Relaxed crystal structures

SrSiN2 (I-42d), relaxed in r2SCAN+rVV10:
{"group": "I-42d", "cell": {"a": 5.413, "c": 7.113}, "sites": [["Sr", "4b", 0, 0, 0.5], ["Si", "4a", 0, 0, 0], ["N", "8d", 0.1235, 0.25, 0.125]]}

CaSiN2 (Pna21), relaxed in r2SCAN+rVV10:
{"group": "Pna2_1", "cell": {"a": 5.222, "b": 7.322, "c": 5.14}, "sites": [["Ca", "4a", 0.0587, 0.6217, 0.99], ["Si", "4a", 0.0561, 0.1255, 0.0185], ["N", "4a", 0.0139, 0.0732, 0.3475], ["N", "4a", 0.1219, 0.6775, 0.4554]]}

CaSiN2 (P41212), relaxed in r2SCAN:
{"group": "P4_12_12", "cell": {"a": 5.181, "c": 7.38}, "sites": [["Ca", "4a", 0.7171, 0.7171, 0], ["Si", "4a", 0.3023, 0.3023, 0], ["N", "8b", 0.2387, 0.13, 0.1976]]}

CaSiN2 (Pca21), relaxed in r2SCAN+rVV10:
{"group": "Pca2_1", "cell": {"a": 5.119, "b": 7.391, "c": 10.176}, "sites": [["Ca", "4a", 0.8249, 0.3769, 0.993], ["Ca", "4a", 0.2529, 0.8728, 0.2339], ["Si", "4a", 0.8065, 0.8748, -0.0063], ["Si", "4a", 0.2854, 0.3761, 0.2414], ["N", "4a", 0.7131, 0.8228, 0.1561], ["N", "4a", 0.1362, 0.9237, 0.9624], ["N", "4a", 0.253, 0.3247, 0.4068], ["N", "4a", 0.6069, 0.4318, 0.2014]]}

CaSiN2 (Cc), relaxed in r2SCAN:
{"group": "Cc", "cell": {"a": 16.229, "b": 7.377, "c": 5.162, "beta": 108.92}, "sites": [["Ca", "4a", 0, 0.3782, 0.018], ["Ca", "4a", 0.1581, 0.1243, 0.0978], ["Ca", "4a", 0.3292, 0.3686, 0.2204], ["Si", "4a", 0.0016, 0.8743, -0.0046], ["Si", "4a", 0.1664, 0.6228, 0.1473], ["Si", "4a", 0.3322, 0.875, 0.2206], ["N", "4a", 0.1091, 0.8197, 0.0131], ["N", "4a", 0.983, 0.9229, 0.3058], ["N", "4a", 0.2769, 0.6729, 0.2336], ["N", "4a", 0.1397, 0.5682, 0.44], ["N", "4a", 0.4418, 0.8223, 0.3747], ["N", "4a", 0.3084, 0.93, 0.8746]]}

CaSiN2 (Cc), relaxed in r2SCAN+rVV10:
{"group": "Cc", "cell": {"a": 16.171, "b": 7.384, "c": 5.139, "beta": 108.98}, "sites": [["Ca", "4a", 0, 0.378, 0.018], ["Ca", "4a", 0.1577, 0.1236, 0.0907], ["Ca", "4a", 0.3288, 0.3685, 0.2239], ["Si", "4a", 0.0011, 0.8741, -0.0057], ["Si", "4a", 0.1659, 0.6226, 0.1446], ["Si", "4a", 0.3316, 0.8751, 0.2211], ["N", "4a", 0.1088, 0.8197, 0.0099], ["N", "4a", 0.9825, 0.9227, 0.3058], ["N", "4a", 0.2769, 0.6722, 0.2337], ["N", "4a", 0.1389, 0.5685, 0.4379], ["N", "4a", 0.4417, 0.8232, 0.3757], ["N", "4a", 0.3073, 0.93, 0.8738]]}
